Relaxed structures from a DFT study of As on Al's site at the I2 stacking fault on (0001) in AlN (P63mc)

They can include metastable forms and reference structures, such as a clean host or a free molecule. Learned potentials proposed many of the starting structures, and made any amorphous part.

A guest at one site (Al119AsN120), relaxed in r2SCAN:
240
Lattice="9.3213 -5.3817 0 0 10.7633 0 -1.5536 -0.8969 24.9637" pbc="T T T"
N 4.645 -2.682 1.863
N 7.742 -2.666 1.881
N 3.091 0.003 1.852
N 6.211 0.017 1.877
N 1.533 2.691 1.872
N 4.647 2.692 1.87
N 7.757 2.709 1.872
N -0.007 5.393 1.869
N 3.091 5.376 1.877
N 6.18 5.392 1.881
N 1.542 8.085 1.852
N -0.077 0.045 1.988
Al 6.191 -3.574 2.473
Al 1.549 -0.894 2.465
Al 4.65 -0.889 2.456
Al 7.756 -0.874 2.476
Al -0.032 1.85 2.509
Al 3.092 1.792 2.46
Al 6.202 1.803 2.47
Al 1.54 4.491 2.47
Al 4.635 4.483 2.476
Al 7.704 4.485 2.509
Al -0.006 7.19 2.46
Al 3.095 7.181 2.456
N 6.199 -3.579 4.369
N 1.537 -0.887 4.357
N 4.646 -0.888 4.356
N 7.755 -0.885 4.369
N -0.017 1.818 4.389
N 3.091 1.801 4.359
N 6.2 1.803 4.365
N 1.539 4.492 4.365
N 4.644 4.49 4.369
N 7.739 4.487 4.389
N -0.014 7.186 4.359
N 3.092 7.184 4.356
Al 4.643 -2.681 4.956
Al 7.747 -2.675 4.973
Al -0.019 0.011 4.956
Al 3.093 0.008 4.956
Al 6.198 0.009 4.958
Al 1.545 2.703 4.969
Al 4.646 2.696 4.96
Al 7.753 2.692 4.969
Al -0.012 5.392 4.96
Al 3.091 5.391 4.958
Al 6.19 5.392 4.973
Al 1.54 8.081 4.956
N 4.647 -2.683 6.851
N 7.753 -2.682 6.862
N -0.012 0.007 6.852
N 3.095 0.007 6.85
N 6.201 0.007 6.853
N 1.545 2.699 6.86
N 4.649 2.697 6.854
N 7.757 2.694 6.86
N -0.011 5.389 6.855
N 3.095 5.39 6.853
N 6.199 5.39 6.862
N 1.542 8.08 6.85
Al 1.542 -0.89 7.447
Al 4.649 -0.89 7.448
Al -0.011 1.801 7.449
Al 7.756 4.491 7.449
Al 3.095 7.183 7.448
Al 6.2 -3.579 7.454
Al 7.756 -0.888 7.451
Al 3.097 1.799 7.451
Al 6.202 1.799 7.451
Al 1.543 4.493 7.451
Al 4.647 4.49 7.451
Al -0.009 7.182 7.452
N 6.205 -3.582 9.346
N 1.546 -0.892 9.342
N 4.653 -0.892 9.343
N 7.76 -0.891 9.345
N -0.008 1.798 9.343
N 3.1 1.797 9.344
N 6.206 1.798 9.345
N 1.546 4.49 9.345
N 4.652 4.489 9.345
N 7.76 4.489 9.343
N -0.006 7.18 9.345
N 3.099 7.181 9.343
Al 4.653 -2.686 9.94
Al 7.761 -2.686 9.939
Al -0.007 0.004 9.939
Al 3.1 0.004 9.939
Al 6.207 0.004 9.94
Al 1.547 2.695 9.939
Al 4.653 2.695 9.94
Al 7.761 2.695 9.939
Al -0.007 5.386 9.94
Al 3.1 5.387 9.94
Al 6.207 5.386 9.939
Al 1.547 8.077 9.94
N 4.657 -2.689 11.846
N 7.765 -2.689 11.845
N -0.003 0.002 11.845
N 3.104 0.002 11.845
N 6.211 0.001 11.846
N 1.551 2.693 11.845
N 4.658 2.693 11.846
N 7.764 2.693 11.845
N -0.004 5.384 11.846
N 3.104 5.384 11.845
N 6.211 5.383 11.845
N 1.55 8.075 11.845
Al 7.765 -4.483 12.453
Al 3.104 -1.792 12.453
Al 6.212 -1.793 12.452
Al 1.551 0.899 12.453
Al 4.658 0.899 12.452
Al 7.765 0.899 12.453
Al -0.003 3.589 12.452
Al 3.105 3.59 12.452
Al 6.212 3.59 12.453
Al 1.551 6.281 12.453
Al 4.659 6.28 12.453
Al -0.003 8.971 12.453
N 7.768 -4.486 14.358
N 3.109 -1.794 14.358
N 6.216 -1.796 14.357
N 1.554 0.897 14.359
N 4.662 0.897 14.357
N 7.768 0.897 14.359
N 0.001 3.587 14.356
N 3.109 3.588 14.357
N 6.216 3.588 14.358
N 1.554 6.278 14.358
N 4.663 6.277 14.358
N 0.001 8.969 14.359
Al 6.216 -3.589 14.967
Al 1.555 -0.897 14.964
Al 4.664 -0.897 14.963
Al 7.769 -0.899 14.963
Al 0 1.793 14.965
Al 3.11 1.794 14.963
Al 6.215 1.795 14.965
Al 1.555 4.482 14.963
Al 4.663 4.484 14.967
Al 7.769 4.484 14.967
Al 0.001 7.175 14.964
Al 3.11 7.174 14.961
N 6.22 -3.592 16.862
N 1.56 -0.899 16.858
N 4.669 -0.898 16.855
N 7.773 -0.902 16.855
N 0.001 1.791 16.858
N 3.114 1.792 16.855
N 6.217 1.795 16.858
N 1.559 4.478 16.855
N 4.667 4.482 16.862
N 7.772 4.482 16.861
N 0.005 7.172 16.858
N 3.115 7.171 16.851
Al 3.117 -1.799 17.445
Al 1.559 0.899 17.446
Al 7.769 0.891 17.446
Al 1.563 6.273 17.445
Al 7.773 -4.489 17.46
Al 6.22 -1.797 17.454
Al 4.666 0.895 17.454
Al 0.005 3.585 17.454
Al 3.113 3.584 17.454
Al 6.221 3.586 17.46
Al 4.665 6.276 17.455
Al 0.005 8.967 17.452
N 3.125 -1.802 19.332
N 6.224 -1.8 19.348
N 1.562 0.904 19.334
N 4.668 0.893 19.349
N 7.766 0.886 19.334
N 0.007 3.583 19.349
N 3.118 3.583 19.348
N 1.57 6.268 19.332
N 4.667 6.275 19.35
N 0.012 8.962 19.346
N 7.776 -4.494 19.36
N 6.226 3.586 19.36
Al 6.218 -3.592 19.945
Al 1.578 -0.893 19.914
Al 4.67 -0.903 19.944
Al 7.775 -0.902 19.945
Al 0.011 1.79 19.944
Al 3.116 1.79 19.945
Al 6.223 1.787 19.944
Al 1.563 4.48 19.944
Al 4.666 4.483 19.945
Al 0.009 7.152 19.914
Al 3.112 7.173 19.945
Al 7.786 4.474 19.959
N 6.218 -3.594 21.843
N 1.604 -0.877 21.781
N 4.679 -0.9 21.836
N 7.777 -0.905 21.842
N 0.006 1.786 21.845
N 3.119 1.791 21.842
N 6.224 1.792 21.845
N 1.565 4.471 21.836
N 4.668 4.485 21.843
N 0.008 7.122 21.781
N 3.112 7.173 21.843
N 7.803 4.464 21.875
Al 7.772 -4.488 22.418
Al 3.119 -1.794 22.445
Al 6.224 -1.795 22.439
Al 1.565 0.884 22.427
Al 4.67 0.89 22.435
Al 7.785 0.894 22.427
Al 0.011 3.583 22.435
Al 3.113 3.58 22.439
Al 6.22 3.586 22.419
Al 1.56 6.269 22.445
Al 4.662 6.278 22.441
Al 0.097 8.913 22.38
N 0.451 8.709 24.131
N 7.713 -4.405 24.339
N 3.221 -1.79 24.34
N 6.239 -1.773 24.338
N 1.551 0.878 24.334
N 4.675 0.904 24.337
N 7.784 0.909 24.334
N 0.001 3.573 24.337
N 3.101 3.556 24.338
N 6.119 3.596 24.34
N 1.608 6.178 24.34
N 4.658 6.28 24.342
Al 1.638 -0.938 24.901
Al 4.706 -0.879 24.942
Al 0.012 1.794 24.94
Al 3.11 1.776 24.931
Al 6.221 1.784 24.94
Al 1.561 4.437 24.942
Al -1.537 4.491 24.931
Al 0.078 7.123 24.901
Al 3.099 7.181 24.918
Al 6.166 -3.542 24.952
As -1.539 -0.905 24.951
Al 4.597 4.504 24.952

A guest at one site (Al119AsN120), relaxed in r2SCAN:
240
Lattice="9.3213 -5.3817 0 0 10.7633 0 -1.5536 -0.8969 24.9637" pbc="T T T"
N 4.661 -2.69 1.864
N 7.769 -2.691 1.864
N 0.001 0 1.865
N 3.108 0 1.865
N 6.215 0 1.865
N 1.554 2.691 1.865
N 4.661 2.691 1.865
N 7.768 2.691 1.864
N 0.001 5.382 1.864
N 3.108 5.382 1.865
N 6.215 5.382 1.864
N 1.554 8.073 1.864
Al 6.215 -3.587 2.461
Al 1.554 -0.896 2.463
Al 4.661 -0.897 2.463
Al 7.769 -0.897 2.461
Al 0.001 1.794 2.463
Al 3.107 1.794 2.464
Al 6.215 1.794 2.462
Al 1.554 4.484 2.463
Al 4.661 4.485 2.462
Al 7.769 4.485 2.463
Al 0.001 7.176 2.461
Al 3.108 7.176 2.461
N 6.215 -3.587 4.357
N 1.554 -0.896 4.36
N 4.66 -0.896 4.359
N 7.769 -0.897 4.357
N 0.002 1.794 4.36
N 3.107 1.794 4.36
N 6.215 1.794 4.357
N 1.554 4.484 4.359
N 4.661 4.485 4.357
N 7.769 4.486 4.359
N 0.001 7.176 4.357
N 3.108 7.176 4.357
Al 4.662 -2.691 4.954
Al 7.769 -2.691 4.955
Al 0.001 0.001 4.96
Al 3.107 0.001 4.96
Al 6.215 0 4.954
Al 1.554 2.69 4.96
Al 4.66 2.691 4.955
Al 7.768 2.691 4.954
Al 0.001 5.382 4.954
Al 3.108 5.382 4.954
Al 6.215 5.382 4.954
Al 1.554 8.074 4.955
N 4.662 -2.691 6.85
N 6.216 0 6.849
N 7.767 2.69 6.85
N 0.001 5.383 6.85
N 3.108 5.383 6.85
N 6.214 5.381 6.85
N 7.77 -2.692 6.851
N 0.002 0.001 6.858
N 3.107 0.001 6.858
N 1.554 2.69 6.858
N 4.66 2.69 6.851
N 1.554 8.075 6.851
Al 6.217 -3.588 7.446
Al 4.663 -0.898 7.448
Al 7.77 -0.898 7.446
Al 6.213 1.793 7.446
Al 1.554 4.487 7.448
Al 4.66 4.484 7.446
Al 7.766 4.484 7.448
Al 0.001 7.178 7.446
Al 3.108 7.178 7.446
Al 1.554 -0.898 7.458
Al 0 1.795 7.458
Al 3.109 1.795 7.458
N 6.219 -3.59 9.342
N 4.668 -0.9 9.34
N 7.773 -0.899 9.342
N 6.211 1.791 9.342
N 1.554 4.492 9.34
N 4.657 4.483 9.342
N 7.762 4.481 9.34
N 0 7.18 9.342
N 3.108 7.18 9.342
N 1.554 -0.904 9.359
N -0.005 1.798 9.359
N 3.114 1.798 9.359
Al 4.666 -2.694 9.937
Al 7.766 -2.689 9.946
Al 6.22 -0.002 9.937
Al 4.664 2.693 9.946
Al 7.764 2.688 9.937
Al 0 5.388 9.937
Al 3.108 5.388 9.937
Al 6.21 5.379 9.937
Al 1.554 8.07 9.946
Al -0.005 -0.003 9.954
Al 3.114 -0.003 9.954
Al 1.554 2.698 9.954
N 4.688 -2.719 11.844
N 6.253 -0.009 11.844
N 7.741 2.663 11.844
N -0.01 5.419 11.844
N 3.119 5.419 11.844
N 6.177 5.373 11.844
N 7.773 -2.693 11.86
N -0.199 -0.115 11.886
N 3.308 -0.115 11.886
N 4.657 2.689 11.86
N 1.554 2.922 11.885
N 1.554 8.078 11.86
As 1.554 0.897 12.098
Al 7.696 -4.487 12.478
Al 3.146 -1.856 12.478
Al 6.214 -1.793 12.455
Al 4.734 0.895 12.478
Al 7.768 0.897 12.458
Al 6.216 3.588 12.455
Al -0.034 3.652 12.478
Al 3.142 3.652 12.478
Al 1.554 6.278 12.455
Al 4.661 6.279 12.458
Al -0.038 8.908 12.478
N 1.554 0.897 14.179
N 7.75 -4.481 14.374
N 3.114 -1.812 14.374
N 6.212 -1.792 14.365
N 4.68 0.901 14.374
N 7.768 0.897 14.371
N -0.012 3.602 14.374
N 3.121 3.602 14.374
N 6.218 3.59 14.365
N 1.554 6.275 14.365
N 4.661 6.279 14.371
N -0.005 8.952 14.374
Al 1.554 -0.905 14.91
Al -0.006 1.798 14.91
Al 3.115 1.798 14.91
Al 6.206 -3.58 14.981
Al 4.662 -0.897 14.966
Al 7.757 -0.892 14.981
Al 6.224 1.802 14.981
Al 1.554 4.485 14.966
Al 4.673 4.489 14.981
Al 7.768 4.485 14.966
Al 0.003 7.164 14.981
Al 3.106 7.164 14.981
N 1.554 -0.881 16.818
N 0.014 1.787 16.818
N 3.095 1.787 16.818
N 6.213 -3.585 16.871
N 4.661 -0.896 16.861
N 7.765 -0.897 16.871
N 6.216 1.797 16.871
N 1.554 4.485 16.861
N 4.665 4.485 16.871
N 7.769 4.485 16.861
N 0.003 7.173 16.871
N 3.106 7.173 16.871
Al 7.775 -4.483 17.443
Al 3.103 -1.789 17.443
Al 1.554 0.897 17.446
Al 4.655 0.899 17.443
Al 0.003 3.581 17.443
Al 3.106 3.581 17.443
Al 0.006 8.975 17.443
Al 6.211 -1.792 17.464
Al 7.768 0.897 17.465
Al 6.218 3.59 17.464
Al 1.554 6.275 17.464
Al 4.661 6.279 17.465
N 7.773 -4.482 19.342
N 3.103 -1.791 19.342
N 1.554 0.897 19.341
N 4.657 0.9 19.342
N 0.001 3.583 19.342
N 3.108 3.582 19.342
N 0.006 8.972 19.342
N 6.213 -1.792 19.356
N 7.768 0.897 19.358
N 6.217 3.589 19.356
N 1.554 6.276 19.356
N 4.661 6.279 19.358
Al 6.217 -3.588 19.946
Al 1.554 -0.895 19.946
Al 4.657 -0.894 19.943
Al 7.77 -0.899 19.946
Al 0.002 1.793 19.946
Al 3.107 1.793 19.946
Al 6.212 1.794 19.946
Al 1.554 4.48 19.943
Al 4.66 4.483 19.946
Al 7.772 4.487 19.943
Al 0.002 7.178 19.946
Al 3.107 7.178 19.946
N 6.217 -3.588 21.842
N 1.554 -0.895 21.841
N 4.66 -0.896 21.84
N 7.77 -0.898 21.842
N 0.002 1.794 21.841
N 3.107 1.794 21.841
N 6.213 1.793 21.842
N 1.554 4.483 21.84
N 4.66 4.484 21.842
N 7.77 4.486 21.84
N 0.001 7.178 21.842
N 3.108 7.178 21.842
Al 7.769 -4.485 22.44
Al 3.108 -1.793 22.44
Al 6.215 -1.794 22.437
Al 1.554 0.897 22.441
Al 4.661 0.897 22.44
Al 7.768 0.897 22.437
Al 0.001 3.587 22.44
Al 3.107 3.587 22.44
Al 6.215 3.588 22.437
Al 1.554 6.279 22.437
Al 4.661 6.279 22.437
Al 0.001 8.971 22.44
N 7.769 -4.485 24.335
N 3.107 -1.793 24.335
N 6.215 -1.793 24.334
N 1.554 0.897 24.336
N 4.661 0.897 24.336
N 7.768 0.897 24.334
N 0.001 3.588 24.335
N 3.108 3.588 24.336
N 6.215 3.588 24.334
N 1.554 6.278 24.334
N 4.661 6.279 24.334
N 0.001 8.97 24.335
Al 6.215 -3.587 24.932
Al 1.554 -0.897 24.933
Al 4.661 -0.897 24.933
Al 7.768 -0.897 24.931
Al 0.001 1.794 24.933
Al 3.108 1.794 24.933
Al 6.215 1.795 24.931
Al 1.554 4.485 24.933
Al 4.662 4.485 24.931
Al 7.769 4.485 24.933
Al 0.001 7.176 24.932
Al 3.108 7.176 24.931

A guest at one site (Al119AsN120), relaxed in r2SCAN:
240
Lattice="9.3213 -5.3817 0 0 10.7633 0 -1.5536 -0.8969 24.9637" pbc="T T T"
N 4.66 -2.688 1.863
N 7.768 -2.691 1.863
N 0 0.001 1.862
N 3.107 0.002 1.861
N 6.213 0.001 1.86
N 1.554 2.691 1.861
N 4.659 2.691 1.859
N 7.766 2.691 1.863
N 0.001 5.382 1.863
N 3.106 5.382 1.86
N 6.213 5.382 1.863
N 1.553 8.075 1.863
Al 6.213 -3.587 2.446
Al 1.554 -0.895 2.447
Al 4.661 -0.895 2.447
Al 7.767 -0.895 2.445
Al 0 1.795 2.447
Al 3.107 1.795 2.447
Al 6.213 1.795 2.445
Al 1.554 4.486 2.447
Al 4.659 4.485 2.445
Al 7.767 4.485 2.446
Al -0.001 7.176 2.446
Al 3.107 7.176 2.445
N 6.213 -3.587 4.344
N 1.553 -0.897 4.348
N 4.662 -0.897 4.346
N 7.767 -0.895 4.343
N -0.001 1.796 4.348
N 3.108 1.796 4.347
N 6.214 1.795 4.343
N 1.553 4.487 4.346
N 4.66 4.486 4.343
N 7.766 4.485 4.346
N -0.001 7.176 4.344
N 3.107 7.176 4.343
Al 4.66 -2.692 4.93
Al 7.763 -2.687 4.928
Al -0.003 0 4.928
Al 3.109 0 4.928
Al 6.215 0.002 4.931
Al 1.553 2.694 4.928
Al 4.664 2.694 4.929
Al 7.767 2.69 4.93
Al -0.002 5.384 4.93
Al 3.108 5.384 4.931
Al 6.212 5.384 4.93
Al 1.553 8.069 4.928
N 4.66 -2.693 6.829
N 7.761 -2.686 6.827
N -0.004 -0.001 6.828
N 3.11 -0.001 6.828
N 6.217 0.003 6.829
N 1.553 2.696 6.828
N 4.666 2.696 6.827
N 7.767 2.688 6.829
N -0.004 5.384 6.829
N 3.11 5.384 6.829
N 6.211 5.384 6.829
N 1.553 8.066 6.827
Al 6.212 -3.587 7.423
Al 1.553 -0.904 7.397
Al 4.669 -0.901 7.409
Al 7.767 -0.894 7.423
Al -0.008 1.799 7.397
Al 3.113 1.799 7.397
Al 6.215 1.794 7.423
Al 1.553 4.496 7.409
Al 4.66 4.487 7.423
Al 7.758 4.481 7.409
Al -0.002 7.176 7.423
Al 3.108 7.176 7.423
N 6.214 -3.588 9.324
N 1.553 -0.903 9.293
N 4.671 -0.902 9.306
N 7.768 -0.895 9.324
N -0.007 1.799 9.293
N 3.113 1.799 9.293
N 6.214 1.794 9.325
N 1.553 4.498 9.306
N 4.659 4.486 9.325
N 7.756 4.479 9.306
N -0.002 7.177 9.324
N 3.108 7.177 9.324
Al -0.006 -0.002 9.831
Al 3.112 -0.002 9.831
Al 1.553 2.698 9.831
Al 4.661 -2.69 9.918
Al 7.766 -2.689 9.913
Al 6.214 0 9.918
Al 4.661 2.693 9.913
Al 7.767 2.692 9.918
Al 0 5.383 9.918
Al 3.106 5.383 9.918
Al 6.213 5.382 9.918
Al 1.553 8.072 9.913
N -0.009 -0.004 11.734
N 3.115 -0.004 11.734
N 1.553 2.702 11.734
N 4.656 -2.684 11.831
N 7.767 -2.69 11.827
N 6.206 0.002 11.831
N 4.66 2.692 11.827
N 7.771 2.698 11.831
N 0.003 5.376 11.831
N 3.103 5.376 11.831
N 6.221 5.383 11.831
N 1.553 8.073 11.827
Al 7.767 0.898 12.448
Al 4.66 6.28 12.448
Al 7.756 -4.468 12.454
Al 3.099 -1.81 12.454
Al 6.21 -1.791 12.454
As 1.553 0.898 12.454
Al 4.671 0.913 12.454
Al -0.02 3.591 12.454
Al 3.125 3.591 12.454
Al 6.217 3.591 12.454
Al 1.553 6.275 12.454
Al 0.007 8.953 12.454
N 7.767 0.898 14.347
N 4.66 6.28 14.347
N 7.783 -4.48 14.352
N 3.096 -1.781 14.352
N 6.21 -1.791 14.357
N 4.644 0.901 14.352
N 0.004 3.573 14.352
N 3.102 3.573 14.352
N 6.217 3.591 14.357
N 1.553 6.276 14.357
N 0.01 8.982 14.352
Al 6.214 -3.588 14.976
Al 4.651 -0.891 14.984
Al 7.769 -0.896 14.976
Al 6.213 1.794 14.976
Al 1.553 4.475 14.984
Al 4.659 4.486 14.976
Al 7.776 4.491 14.984
Al -0.001 7.178 14.976
Al 3.107 7.178 14.976
Al 1.553 -0.923 15.095
Al -0.024 1.808 15.095
Al 3.13 1.808 15.095
N 1.553 0.898 15.158
N 6.197 -3.586 16.865
N 4.658 -0.895 16.876
N 7.758 -0.882 16.865
N 6.231 1.796 16.865
N 1.553 4.483 16.876
N 4.669 4.5 16.865
N 7.77 4.487 16.876
N -0.008 7.161 16.865
N 3.114 7.161 16.865
N 1.553 -1.022 16.978
N -0.109 1.858 16.978
N 3.215 1.858 16.978
Al 1.553 0.898 17.239
Al 7.735 -4.483 17.511
Al 3.122 -1.821 17.511
Al 6.216 -1.794 17.47
Al 4.692 0.899 17.511
Al 7.767 0.898 17.474
Al -0.017 3.616 17.511
Al 3.123 3.616 17.511
Al 6.212 3.588 17.47
Al 1.553 6.282 17.47
Al 4.66 6.28 17.474
Al -0.016 8.942 17.511
N 1.553 0.898 19.294
N 7.747 -4.496 19.395
N 3.127 -1.805 19.395
N 6.22 -1.797 19.366
N 4.681 0.886 19.395
N 7.767 0.898 19.37
N -0.001 3.612 19.395
N 3.107 3.613 19.395
N 6.207 3.585 19.366
N 1.553 6.287 19.366
N 4.66 6.28 19.37
N -0.021 8.958 19.395
Al 1.553 -0.877 19.914
Al 0.016 1.786 19.914
Al 3.09 1.786 19.914
Al 6.21 -3.586 19.973
Al 4.67 -0.901 19.976
Al 7.764 -0.893 19.973
Al 6.218 1.796 19.973
Al 1.553 4.497 19.976
Al 4.663 4.489 19.973
Al 7.758 4.48 19.976
Al -0.002 7.173 19.973
Al 3.108 7.172 19.973
N 1.553 -0.894 21.835
N 0.001 1.794 21.835
N 3.105 1.794 21.835
N 6.21 -3.584 21.866
N 4.664 -0.898 21.868
N 7.762 -0.894 21.866
N 6.218 1.798 21.866
N 1.553 4.49 21.868
N 4.665 4.488 21.866
N 7.763 4.484 21.868
N 0 7.172 21.866
N 3.106 7.171 21.866
Al 7.772 -4.481 22.436
Al 3.101 -1.79 22.436
Al 1.553 0.898 22.424
Al 4.655 0.901 22.435
Al -0.001 3.583 22.436
Al 3.107 3.583 22.435
Al 0.005 8.973 22.436
Al 6.213 -1.792 22.456
Al 7.767 0.898 22.454
Al 6.215 3.589 22.456
Al 1.553 6.279 22.456
Al 4.66 6.28 22.454
N 7.769 -4.482 24.338
N 3.104 -1.792 24.338
N 6.214 -1.793 24.349
N 1.553 0.898 24.331
N 4.659 0.899 24.337
N 7.767 0.898 24.349
N -0.001 3.586 24.338
N 3.107 3.587 24.337
N 6.214 3.589 24.35
N 1.553 6.28 24.349
N 4.66 6.28 24.349
N 0.001 8.971 24.338
Al 3.106 -3.584 24.929
Al 6.216 -3.588 24.929
Al -1.552 -0.895 24.925
Al 1.553 -0.894 24.924
Al 4.658 -0.895 24.924
Al 0.001 1.794 24.924
Al 3.105 1.794 24.923
Al 6.211 1.794 24.929
Al -1.552 4.484 24.929
Al 1.553 4.483 24.924
Al 4.658 4.484 24.929
Al 0 7.179 24.929

A guest at one site (Al119AsN120), relaxed in r2SCAN:
240
Lattice="9.3213 -5.3817 0 0 10.7633 0 -1.5536 -0.8969 24.9637" pbc="T T T"
N 4.659 -2.683 1.857
N 7.767 -2.684 1.86
N 0 0.006 1.863
N 3.105 0.003 1.86
N 6.211 0.009 1.857
N 1.555 2.698 1.86
N 4.663 2.699 1.857
N 7.769 2.699 1.864
N 0 5.391 1.853
N 3.11 5.39 1.857
N 6.216 5.385 1.86
N 1.553 8.081 1.864
Al 6.21 -3.583 2.448
Al 7.767 -0.885 2.447
Al 3.111 1.799 2.448
Al 1.554 4.497 2.447
Al 1.552 -0.889 2.462
Al 4.66 -0.89 2.456
Al 0 1.801 2.454
Al 6.214 1.802 2.456
Al 4.661 4.491 2.456
Al 7.769 4.492 2.462
Al 0 7.182 2.457
Al 3.107 7.183 2.456
N 6.204 -3.582 4.337
N 7.766 -0.875 4.335
N 0 1.81 4.348
N 3.118 1.799 4.337
N 1.555 4.507 4.334
N 1.549 -0.883 4.363
N 4.66 -0.887 4.352
N 6.216 1.807 4.351
N 4.661 4.495 4.352
N 7.772 4.498 4.363
N 0 7.185 4.352
N 3.106 7.189 4.351
Al 4.659 -2.68 4.947
Al 7.752 -2.669 4.916
Al 3.109 0.013 4.946
Al 6.215 0.013 4.946
Al 1.569 2.712 4.916
Al 4.662 2.702 4.947
Al 7.769 2.699 4.947
Al 0 5.389 4.947
Al 3.107 5.395 4.946
Al 6.213 5.394 4.946
Al 1.552 8.08 4.947
Al 0 0.024 4.96
N 4.657 -2.676 6.844
N 7.726 -2.654 6.783
N 3.102 0.012 6.849
N 6.208 0.02 6.839
N 1.595 2.728 6.783
N 4.664 2.705 6.844
N 7.772 2.7 6.845
N 0 5.388 6.845
N 3.114 5.401 6.839
N 6.219 5.393 6.848
N 1.549 8.082 6.846
N 0 0.045 6.875
Al 6.22 -3.568 7.427
Al 1.55 -0.887 7.421
Al 4.661 -0.883 7.437
Al 7.762 -0.884 7.447
Al 3.101 1.813 7.427
Al 6.211 1.806 7.441
Al 0 1.909 7.38
Al 1.559 4.497 7.447
Al 4.66 4.499 7.437
Al 7.771 4.494 7.42
Al 0 7.178 7.442
Al 3.11 7.188 7.441
N 0 2.307 9.135
N 6.232 -3.576 9.333
N 1.584 -0.975 9.345
N 4.646 -0.885 9.338
N 7.709 -0.802 9.343
N 3.09 1.806 9.333
N 6.187 1.808 9.341
N 7.736 4.406 9.344
N 4.675 4.497 9.338
N 1.613 4.58 9.343
N 0 7.171 9.342
N 3.134 7.191 9.341
Al 4.674 -2.678 9.932
Al 7.761 -2.599 9.907
Al 3.113 0.017 9.94
Al 6.178 0.031 9.945
Al 4.648 2.704 9.932
Al 1.561 2.783 9.907
Al 0 5.371 9.922
Al 3.144 5.413 9.945
Al 6.209 5.399 9.94
As -0.001 0.023 9.975
Al 7.758 2.628 9.955
Al 1.563 8.01 9.955
N 4.664 -2.704 11.845
N 7.77 -2.714 11.837
N 3.1 -0.015 11.846
N 1.552 2.667 11.837
N 4.658 2.678 11.845
N 0 5.355 11.845
N 6.222 5.367 11.846
N 6.2 -0.015 11.857
N 7.764 2.651 11.859
N 3.121 5.367 11.857
N 1.558 8.032 11.859
N 0 -0.097 11.999
Al 0 3.562 12.449
Al 7.754 -4.497 12.48
Al 3.107 -1.814 12.455
Al 6.215 -1.812 12.454
Al 1.568 0.884 12.48
Al 4.656 0.886 12.461
Al 7.764 0.858 12.462
Al 3.106 3.57 12.454
Al 6.214 3.567 12.455
Al 1.558 6.24 12.462
Al 4.666 6.267 12.461
Al 0 8.877 12.511
N 7.765 -4.501 14.379
N 3.106 -1.811 14.362
N 6.214 -1.813 14.364
N 1.556 0.881 14.38
N 4.659 0.881 14.367
N 7.768 0.87 14.37
N 0 3.565 14.363
N 3.108 3.568 14.364
N 6.216 3.57 14.362
N 1.554 6.252 14.37
N 4.663 6.263 14.367
N 0 8.924 14.405
Al 6.212 -3.603 14.98
Al 1.553 -0.919 14.979
Al 4.66 -0.914 14.971
Al 7.768 -0.921 14.974
Al 0 1.777 14.98
Al 3.11 1.779 14.98
Al 6.216 1.775 14.972
Al 1.554 4.46 14.974
Al 4.661 4.468 14.971
Al 7.769 4.462 14.979
Al 0 7.136 14.994
Al 3.106 7.157 14.972
N 6.213 -3.602 16.872
N 1.555 -0.912 16.872
N 4.661 -0.912 16.866
N 7.767 -0.915 16.869
N 0 1.779 16.872
N 3.109 1.78 16.872
N 6.215 1.779 16.867
N 1.554 4.467 16.869
N 4.661 4.47 16.866
N 7.767 4.47 16.872
N 0 7.152 16.882
N 3.106 7.161 16.867
Al 7.767 -4.499 17.465
Al 3.108 -1.809 17.464
Al 6.213 -1.808 17.465
Al 1.554 0.882 17.465
Al 4.662 0.882 17.463
Al 7.765 0.879 17.467
Al 0 3.573 17.466
Al 3.108 3.574 17.464
Al 6.214 3.573 17.463
Al 1.556 6.26 17.467
Al 4.66 6.264 17.463
Al 0 8.952 17.462
N 7.768 -4.495 19.358
N 3.108 -1.804 19.358
N 6.214 -1.804 19.358
N 1.554 0.887 19.358
N 4.661 0.887 19.357
N 7.766 0.886 19.36
N 0 3.578 19.359
N 3.108 3.578 19.358
N 6.214 3.578 19.357
N 1.555 6.267 19.36
N 4.661 6.268 19.357
N 0 8.959 19.357
Al 6.214 -3.597 19.953
Al 1.553 -0.907 19.952
Al 4.661 -0.906 19.953
Al 7.767 -0.907 19.954
Al 0 1.784 19.953
Al 3.107 1.784 19.952
Al 6.214 1.785 19.953
Al 1.554 4.475 19.954
Al 4.661 4.475 19.953
Al 7.768 4.475 19.952
Al 0 7.166 19.951
Al 3.108 7.166 19.954
N 6.214 -3.592 21.847
N 1.553 -0.902 21.846
N 4.661 -0.901 21.846
N 7.768 -0.901 21.848
N 0 1.789 21.847
N 3.107 1.789 21.846
N 6.214 1.79 21.846
N 1.554 4.48 21.847
N 4.661 4.48 21.846
N 7.768 4.48 21.846
N 0 7.171 21.845
N 3.108 7.171 21.847
Al 7.768 -4.489 22.441
Al 3.107 -1.797 22.44
Al 6.214 -1.798 22.441
Al 1.554 0.893 22.441
Al 4.661 0.894 22.441
Al 7.768 0.894 22.441
Al 0 3.584 22.441
Al 3.108 3.584 22.441
Al 6.215 3.584 22.442
Al 1.553 6.275 22.441
Al 4.661 6.274 22.442
Al 0 8.965 22.441
N 7.768 -4.484 24.336
N 3.106 -1.792 24.333
N 6.213 -1.793 24.335
N 1.554 0.897 24.336
N 4.662 0.899 24.334
N 7.768 0.9 24.335
N 0.001 3.589 24.335
N 3.108 3.589 24.334
N 6.215 3.589 24.335
N 1.552 6.281 24.334
N 4.66 6.279 24.336
N -0.001 8.97 24.335
Al 3.106 -3.585 24.928
Al 6.214 -3.586 24.93
Al 1.553 -0.897 24.93
Al 4.659 -0.894 24.928
Al 7.768 -0.894 24.926
Al 0 1.796 24.929
Al 3.108 1.796 24.928
Al 6.215 1.796 24.932
Al 1.555 4.487 24.928
Al 4.662 4.485 24.93
Al 7.768 4.486 24.932
Al 0 7.178 24.932
